Relaxed structures: amorphous Si65P15Sr14Al6 oxide

A learned potential made each cell by melting and quenching, and DFT then relaxed it at 0 K.

A cell of the glass, with its volume free (Al3O66P5Si22Sr5), relaxed in r2SCAN+rVV10:
101
Lattice="11.1629 0 0 0 11.1629 0 0 0 11.1629" pbc="T T T"
Sr 2.296 0.619 0.127
Si 8.544 1.648 0.127
O 8.833 0.103 0.493
Si 2.624 4.286 0.461
O 9.289 8.954 0.493
P 10.005 10.293 0.696
Sr 7.58 4.895 1.084
Al 10.883 5.115 1.108
O 1.405 5.062 1.184
O 9.973 6.647 1.274
Si 4.948 9.428 1.387
O 8.68 2.55 1.467
O 3.979 4.249 1.462
O 6.057 8.239 1.665
O 5.548 10.898 1.708
O 3.605 9.109 2.114
O 10.301 10.353 2.252
O 5.558 2.248 2.438
O 10.035 4.448 2.526
O 1.538 11.147 2.524
O 11.023 1.924 2.618
O 2.979 2.118 2.551
Si 4.203 3.138 2.627
O 0.909 8.601 2.596
Si 9.754 2.867 2.722
O 7.541 6.41 2.866
P 0.594 10.025 2.868
Si 5.703 0.69 3.023
Si 6.357 7.45 3.054
O 7.308 0.591 3.376
Al 1.481 1.846 3.392
O 4.989 6.662 3.617
Sr 10.023 6.622 3.761
O 8.778 2.727 4.026
O 4.538 4.004 4
O 1.297 3.566 4.16
O 4.791 0.33 4.267
Sr 2.901 8.393 4.265
O 6.63 8.553 4.251
O 0.406 10.153 4.416
Si 8.159 1.304 4.524
O 9.25 8.994 4.573
Si 4.862 5.419 4.675
O 9.471 0.444 4.848
O 1.861 1.397 5.176
Si 10.158 10.223 5.22
O 0.854 7.249 5.327
Si 7.851 8.52 5.311
Si 1.383 2.904 5.61
O 3.58 5.856 5.602
O 8.22 6.948 5.586
O 6.129 5.351 5.68
O 7.256 1.42 5.868
O 10.782 5.248 6.046
Sr 4.016 0.714 6.422
O 11.145 2.872 6.404
O 8.507 4.513 6.35
Si 7.515 5.743 6.422
P 0.458 6.422 6.512
O 2.575 3.556 6.607
O 7.634 9.299 6.663
O 2.799 9.563 6.695
O 10.333 10.083 6.777
Si 9.916 3.814 6.931
Si 3.015 5.079 6.924
Si 7.756 1.565 7.415
O 1.691 5.955 7.358
O 9.043 2.493 7.504
O 10.733 7.206 7.502
Al 8.849 9.992 7.734
O 7.255 6.336 7.923
O 6.441 2.277 8.117
O 4.162 5.146 8.052
O 8.092 0.259 8.249
P 2.538 9.58 8.178
O 10.246 4.387 8.452
O 1.288 8.76 8.606
O 5.272 10.67 8.594
Si 10.935 8.197 8.789
O 3.748 8.678 8.843
O 2.513 10.924 8.831
O 9.585 9.033 8.971
O 6.266 8.444 9.204
Si 6.903 6.942 9.369
P 5.066 9.435 9.361
Si 6.577 2.88 9.599
Si 4.52 5.044 9.634
Si 9.462 3.743 9.696
O 7.795 3.999 9.664
O 5.187 3.59 9.97
O 5.731 6.066 10.063
O 10.893 7.308 10.15
O 9.592 2.17 10.168
O 8.154 6.93 10.433
O 3.202 5.327 10.464
O 7.015 1.815 10.753
O 4.801 9.57 10.87
O 2.244 2.887 10.995
O 9.881 4.585 10.982
Si 9.586 7.445 11.102
O 0.068 10.545 11.083

A cell of the glass, with its volume free (AlO65P5Si23Sr5), relaxed in r2SCAN+rVV10:
99
Lattice="11.3518 0 0 0 11.3518 0 0 0 11.3518" pbc="T T T"
Si 8.792 8.783 0.042
O 7.807 10.069 0.158
O 3.364 11.193 0.418
O 4.901 9.03 0.592
O 4.605 5.841 0.671
O 8.018 7.477 0.695
Si 1.858 11.146 0.999
O 10.037 9.087 1.087
Sr 0.975 3.719 1.353
O 10.262 2.627 1.482
Sr 0.763 7.401 1.514
O 1.752 1.204 1.85
P 3.826 5.956 1.934
O 2.422 5.479 2.001
O 1.719 9.838 1.951
O 6.958 5.472 2.124
Si 4.878 8.609 2.144
Si 7.523 7.029 2.166
O 10.613 0.101 2.285
O 3.714 7.465 2.357
O 10.879 5.565 2.468
Si 10.084 9.935 2.515
O 6.289 7.98 2.629
Si 10.092 1.62 2.679
O 6.064 3.17 2.715
O 6.355 11.336 2.975
O 8.545 1.415 3.108
P 6.084 4.574 3.067
O 4.657 5.287 3.112
O 4.34 9.767 3.107
O 4.003 1.076 3.155
O 8.717 6.986 3.246
O 8.608 10.075 3.182
Si 2.414 1.189 3.351
O 11.101 9.119 3.438
Si 7.823 0.079 3.604
Si 9.877 5.871 3.638
Si 4.903 11.193 3.624
Al 1.365 9.745 3.765
O 2.05 2.629 3.998
O 10.872 2.074 4.073
O 1.815 0.002 4.231
O 9.088 4.532 4.229
O 6.53 4.897 4.547
O 10.652 6.465 4.947
Si 0.731 2.641 4.972
O 1.889 8.653 4.997
O 7.704 0.18 5.223
O 4.895 11.106 5.218
Si 7.896 4.348 5.284
O 0.599 4.18 5.368
O 7.69 2.842 5.787
Si 0.187 5.6 5.977
Si 7.566 1.334 6.347
O 0.992 1.765 6.318
O 1.494 6.425 6.423
Si 1.526 8.09 6.454
O 8.076 5.347 6.575
Si 4.829 0.163 6.76
O 3.458 0.95 7.079
O 6.114 1.121 7.064
O 0.095 8.495 7.052
O 10.504 5.146 7.194
O 8.799 1.099 7.37
Si 1.988 1.426 7.54
O 2.733 8.515 7.475
O 4.949 10.102 7.568
P 9.144 5.699 7.705
O 9.179 7.238 7.666
O 9.495 9.789 7.741
Sr 7.23 8.625 8.13
O 2.237 2.862 8.33
Si 4.024 8.934 8.318
Si 9.114 11.221 8.383
O 1.377 0.348 8.549
Si 10.49 8.502 8.455
O 5.028 7.708 8.589
O 1.334 5.031 9.009
O 8.752 5.032 8.969
O 11.198 7.007 9.066
O 7.678 10.888 9.084
O 10.244 0.416 9.411
O 0.161 9.469 9.393
P 1.649 3.552 9.599
Si 0.352 11.03 9.622
O 3.579 9.615 9.728
Sr 3.989 5.847 9.776
O 9.209 8.458 9.88
P 0.735 6.21 9.978
O 0.408 2.898 10.098
O 1.943 6.973 10.488
O 5.627 11.131 10.532
O 2.725 3.778 10.622
Si 7.236 11.344 10.628
Sr 9.328 3.117 10.653
O 7.768 1.42 10.95
Si 4.379 10.246 10.984
O 11.344 5.552 11.11
O 0.826 11.277 11.132

A cell of the glass, with its volume free (Al2O66P6Si22Sr4), relaxed in r2SCAN+rVV10:
100
Lattice="11.0872 0 0 0 11.0872 0 0 0 11.0872" pbc="T T T"
Si 10.354 3.496 0.015
O 4.724 1.371 0.314
Si 0.345 8.237 0.269
O 10.061 9.028 0.325
O 9.413 4.647 0.622
O 6.905 5.075 0.611
O 2.722 0.05 0.664
O 10.737 2.406 1.105
O 1.627 5.418 1.116
O 7.436 1.7 1.187
O 4.421 5.275 1.202
P 7.051 0.281 1.304
Si 8.183 5.246 1.537
Si 4.096 0.412 1.579
O 0.876 7.912 1.757
Al 9.712 9.897 1.78
O 8.326 6.825 1.949
O 8.131 10.541 2.008
O 5.71 11.034 1.976
O 11.016 11.021 2.187
Si 10.917 1.526 2.446
Al 1.205 6.367 2.525
O 3.698 1.62 2.634
O 3.641 10.142 2.624
Si 4.427 4.861 2.766
O 8.076 4.436 2.943
O 1.164 2.142 3.094
O 5.573 3.783 3.124
O 2.983 4.145 3.114
O 9.75 8.757 3.135
O 10.876 5.662 3.332
Si 8.506 7.74 3.285
O 9.674 1.737 3.445
Si 2.683 2.577 3.378
O 4.64 6.142 3.718
O 2.231 6.968 3.757
O 7.219 8.603 3.759
Si 6.952 3.859 3.965
Sr 0.968 9.203 4.05
Si 4.116 10.005 4.142
O 7.354 2.381 4.483
O 8.875 6.686 4.485
O 5.558 10.603 4.536
Si 8.627 1.43 4.613
P 10.229 5.949 4.7
Si 3.575 6.941 4.672
O 4.013 8.52 4.748
Si 6.98 9.853 4.775
O 8.169 10.974 4.774
O 2.86 10.785 4.933
O 2.774 2.381 5.021
O 6.748 4.806 5.275
O 0.08 7.094 5.283
O 10.058 4.832 5.636
O 0.635 0.839 5.67
Si 2.295 0.988 5.687
O 9.461 1.84 5.986
O 3.39 6.383 6.144
O 6.864 9.181 6.238
P 10.835 1.721 6.65
O 1.207 8.67 6.741
O 5.018 3.763 6.788
P 6.312 4.52 6.794
P 0.267 7.478 6.893
O 0.448 2.969 7.023
Sr 2.678 4.293 7.141
O 2.711 1.028 7.214
O 6.012 5.977 7.355
O 9.974 7.665 7.409
O 4.828 10.469 7.443
O 7.498 3.963 7.511
O 0.964 6.284 7.552
Si 6.2 9.58 7.636
O 10.573 0.819 7.879
Sr 9.484 5.273 8.112
Si 3.804 0.377 8.207
Sr 3.057 7.735 8.241
O 5.727 8.254 8.439
O 7.275 10.471 8.414
Si 6.397 6.751 8.778
O 4.39 1.681 8.889
O 7.88 6.605 9.204
O 2.983 10.483 9.2
Si 10.413 1.069 9.491
O 6.834 1.703 9.62
Si 7.55 0.262 9.718
O 9.986 2.631 9.763
O 2.497 5.71 9.797
O 5.296 6.279 9.931
O 9.143 0.245 9.979
O 0.711 0.565 10.141
Si 5.339 2.12 10.143
O 5.186 3.713 10.262
O 0.5 4.322 10.344
O 0.317 6.777 10.546
O 1.461 9.085 10.519
Si 1.953 10.637 10.467
P 1.337 5.588 10.716
Si 5.443 5.098 11.036
O 6.89 10.6 10.999

A cell of the glass, with its volume free (Al3O66P5Si22Sr5), relaxed in r2SCAN+rVV10:
101
Lattice="11.3287 0 0 0 11.3287 0 0 0 11.3287" pbc="T T T"
Si 1.657 4.612 0.159
O 0.148 4.051 0.366
O 9.215 2.501 0.468
Si 9.866 3.983 0.536
Sr 3.211 8.541 0.458
O 8.615 0.079 0.773
Si 7.626 10.112 1.05
O 2.972 1.84 1.347
O 3.73 10.596 1.252
O 8.589 8.912 1.373
O 0.749 9.486 1.418
O 2.403 5.154 1.487
Si 8.771 1.453 1.632
O 7.079 4.257 1.676
O 9.547 4.534 2.041
Si 3.386 0.466 2.214
Sr 4.768 3.621 2.173
O 1.705 7.36 2.199
O 6.573 10.497 2.212
O 7.394 1.605 2.508
P 8.086 4.924 2.536
P 0.647 8.479 2.537
O 10.013 1.43 2.647
O 8.079 6.421 2.555
O 10.648 7.75 2.6
Al 8.935 7.927 2.747
O 4.827 1.109 2.859
Si 2.07 5.793 3.013
Si 6.308 0.499 3.104
O 5.375 5.715 3.229
O 2.315 0.242 3.374
O 2.647 4.25 3.658
O 0.588 5.686 3.725
O 3.201 6.64 3.927
O 0.967 9.123 3.885
O 0.607 2.568 4.003
O 8.067 4.4 4.001
Si 10.602 1.669 4.142
O 8.431 8.621 4.198
P 4.669 6.367 4.359
Al 1.225 10.772 4.459
O 5.183 7.827 4.64
O 6.473 0.221 4.682
Si 1.827 3.354 4.733
O 10.989 0.251 4.775
O 9.439 2.38 5.064
Si 8.168 3.385 5.275
Si 0.395 5.671 5.334
O 2.951 2.45 5.449
O 6.775 2.595 5.427
O 4.772 5.599 5.661
O 10.213 5.805 5.816
Si 8.266 8.447 5.775
O 1.078 4.283 5.856
O 1.245 6.898 5.919
Si 5.363 8.756 5.971
Si 6.4 1.122 6.065
O 6.851 9.261 6.108
O 4.254 9.915 6.077
O 1.796 10.752 6.089
O 7.865 6.872 6.182
O 8.33 4.276 6.609
O 9.477 8.934 6.641
O 4.869 1.193 6.711
Si 8.901 5.791 6.761
Si 3.675 2.326 6.898
Si 2.873 10.002 6.958
Sr 9.784 11.095 7.201
O 7.335 0.637 7.258
O 4.939 7.863 7.276
Al 4.519 5.283 7.382
Si 1.927 7.056 7.351
O 4.43 3.589 7.485
O 2.395 8.568 7.478
O 3 5.99 7.782
O 2.485 1.884 7.923
O 9.214 6.005 8.341
O 0.653 6.844 8.409
O 3.12 10.816 8.383
O 0.421 0.107 8.64
O 5.72 6.022 8.555
P 5.471 7.529 8.701
O 6.745 8.451 8.723
Si 1.922 0.612 8.764
Sr 5.629 0.199 9.106
O 9.078 9.698 9.511
O 4.57 7.939 9.81
Si 9.197 6.231 9.919
P 0.725 7.086 9.914
Si 7.837 8.815 9.914
O 1.256 8.426 10.268
O 2.08 0.943 10.367
O 10.62 6.91 10.434
O 8.11 7.286 10.444
O 4.641 1.771 10.545
O 1.587 5.957 10.531
O 9.136 4.833 10.707
O 2.606 3.529 10.793
Sr 11.006 10.412 10.803
Si 3.156 1.979 11.042
O 6.884 9.73 10.955

A cell of the glass, with its volume free (AlO65P5Si23Sr5), relaxed in r2SCAN+rVV10:
99
Lattice="11.1835 0 0 0 11.1835 0 0 0 11.1835" pbc="T T T"
O 6.161 0.184 0.086
Si 9.359 1.157 0.103
O 0.244 6.799 0.229
P 10.203 7.82 0.182
O 2.051 8.652 0.234
O 3.571 10.767 0.434
Si 7.29 10.288 0.552
O 8.995 6.978 0.707
O 7.878 4.706 0.828
O 4.541 4.35 0.883
O 8.526 0.05 0.986
Si 3.889 2.88 1.118
O 10.39 1.858 1.179
O 4.414 8.451 1.198
O 10.418 8.929 1.158
Si 3.09 9.423 1.211
O 2.285 3.197 1.305
Si 7.936 6.139 1.572
O 6.498 6.839 1.666
O 6.8 9.418 1.814
Si 5.72 8.22 2.134
O 4.352 2.115 2.488
O 0.949 5.077 2.464
P 1.657 3.823 2.617
O 2.405 9.769 2.608
Si 10.437 2.19 2.766
O 9.542 3.495 3.106
O 8.424 5.884 3.094
O 0.817 2.611 3.16
Sr 10.994 9.793 3.221
O 10.027 0.898 3.612
O 2.914 3.933 3.615
O 5.245 8.098 3.637
Si 4.016 2.74 3.936
Si 8.989 4.679 4.022
O 7.456 1.698 4.503
O 5.436 3.327 4.485
O 0.856 7.907 4.455
O 7.618 4.161 4.812
Sr 3.226 9.057 4.754
Al 9.002 0.855 5.131
O 3.322 1.82 5.06
Sr 5.904 6.294 5.08
P 6.808 2.879 5.193
O 9.923 5.303 5.161
O 9.135 10.175 5.163
O 9.959 2.301 5.768
P 0.526 7.924 5.921
O 6.647 9.579 6.056
O 7.824 6.672 6.216
O 10.2 7.698 6.216
Si 9.326 6.294 6.349
O 4.651 7.837 6.344
O 1.184 2.847 6.371
Si 2.763 2.397 6.499
Si 8.148 10.053 6.461
O 6.566 2.781 6.65
O 1.157 6.643 6.597
O 1.036 9.169 6.573
O 8.192 0.469 6.797
P 11.021 2.135 6.844
O 3.658 3.719 6.832
O 4.276 10.315 6.942
Si 5.386 9.081 6.978
O 0.103 0.731 7.193
O 2.98 1.307 7.603
O 9.722 5.54 7.738
O 5.658 5.302 7.779
O 3.214 6.045 7.914
O 8.514 9.27 7.882
Si 4.131 4.742 7.986
O 10.521 2.996 8.058
Si 1.656 6.307 8.1
Si 3.498 11.059 8.196
O 5.986 8.927 8.486
Sr 7.228 1.518 8.65
Si 10.541 4.521 8.657
O 0.908 4.983 8.682
Sr 0.065 10.07 8.804
Si 7.51 8.609 9.009
O 2.408 10.304 8.99
Si 6.536 5.741 9.106
O 7.561 6.975 9.084
O 4.775 0.336 9.176
O 1.464 7.476 9.185
O 3.956 4.176 9.501
O 7.326 4.341 9.47
O 9.839 0.583 9.914
O 9.978 8.202 9.943
O 9.862 4.417 10.128
O 5.456 6.103 10.283
O 7.587 9.343 10.451
Si 8.39 3.992 10.67
Si 4.636 0.42 10.797
Si 4.171 5.238 10.75
Si 1.697 7.24 10.792
O 8.277 2.393 10.878
O 2.835 6.104 11.012
O 4.26 1.974 11.061

A cell of the glass, with its volume free (Al3O66P5Si22Sr5), relaxed in r2SCAN+rVV10:
101
Lattice="11.1852 0 0 0 11.1852 0 0 0 11.1852" pbc="T T T"
O 3.678 9.812 0.044
O 6.552 3.863 0.217
Si 6.494 2.214 0.279
O 9.703 8.719 0.272
O 4.161 3.937 0.404
O 0.204 1.376 0.586
Si 2.549 3.991 0.572
O 2.166 5.548 0.698
O 7.962 1.772 0.797
O 5.54 6.01 0.817
O 1.068 8.099 0.896
O 5.412 1.739 1.405
Si 10.661 7.995 1.396
O 4.53 8.062 1.492
P 4.048 9.511 1.564
Sr 8.87 4.702 1.741
O 10.21 6.571 1.822
O 5.278 10.397 1.892
O 2.234 3.21 1.952
O 9.418 0.082 2.287
Si 8.434 1.363 2.309
Si 5.532 6.939 2.282
O 7.239 6.747 2.387
O 2.878 9.813 2.423
Si 5.565 0.668 2.618
O 10.778 9.083 2.671
O 7.098 0.728 3.118
O 8.909 2.614 3.141
O 4.555 5.86 3.105
O 2.131 6.648 3.2
Si 9.624 10.041 3.301
O 8.252 9.194 3.403
Si 1.944 3.296 3.511
Si 7.389 7.844 3.649
O 5.785 8.065 3.622
O 0.38 3.766 3.709
O 4.562 0.864 3.84
P 3.225 5.943 3.907
O 2.935 4.421 4.169
O 2.223 1.916 4.287
Sr 1.486 8.701 4.329
O 9.831 5.333 4.553
O 10.181 10.675 4.708
O 8.029 7.146 4.941
Si 3.518 1.241 5.026
P 10.843 4.255 5.008
O 6.549 2.964 5.32
O 3.442 6.598 5.268
Sr 8.504 1.665 5.476
Si 9.433 6.639 5.575
O 10.675 7.607 5.627
O 10.198 3.194 5.791
O 0.778 4.959 5.82
O 4.175 2.441 5.936
O 3.14 0.008 5.96
P 5.467 3.238 6.296
Si 10.646 10.55 6.326
O 5.11 4.693 6.429
O 0.787 9.713 6.482
Al 4.032 5.989 6.841
O 10.882 0.889 6.886
O 9.163 10.174 6.943
O 9.011 6.001 7.011
O 1.498 2.878 7.271
Si 1.293 4.48 7.351
O 4.742 7.442 7.398
O 2.563 5.433 7.597
O 6.767 9.234 7.592
O 5.861 2.742 7.725
Al 3.126 10.975 7.728
O 7.312 0.603 7.832
Sr 0.782 7.779 7.936
Si 0.699 1.626 7.968
Si 7.935 10.274 7.999
O 4.678 0.39 8.24
O 0.102 4.855 8.315
Si 5.956 7.981 8.266
O 1.829 0.634 8.531
Si 5.947 1.284 8.472
Si 8.565 6.456 8.507
O 7.022 6.832 8.55
O 2.997 9.459 8.65
O 9.469 7.791 8.828
O 10.995 2.128 9.227
O 11.145 9.589 9.428
O 8.459 10.055 9.519
O 5.158 5.161 9.634
O 8.905 5.403 9.653
O 5.326 8.51 9.686
Al 10.595 5.109 9.874
Si 3.759 8.775 9.882
Si 9.718 9.054 9.86
O 6.177 1.595 10.036
O 0.395 6.522 10.209
O 2.85 7.492 10.265
O 1.792 3.204 10.579
Si 0.234 2.569 10.762
P 5.322 4.848 11.046
Sr 1.276 10.702 10.997
O 10.557 3.9 11.141
Si 1.633 6.875 11.151
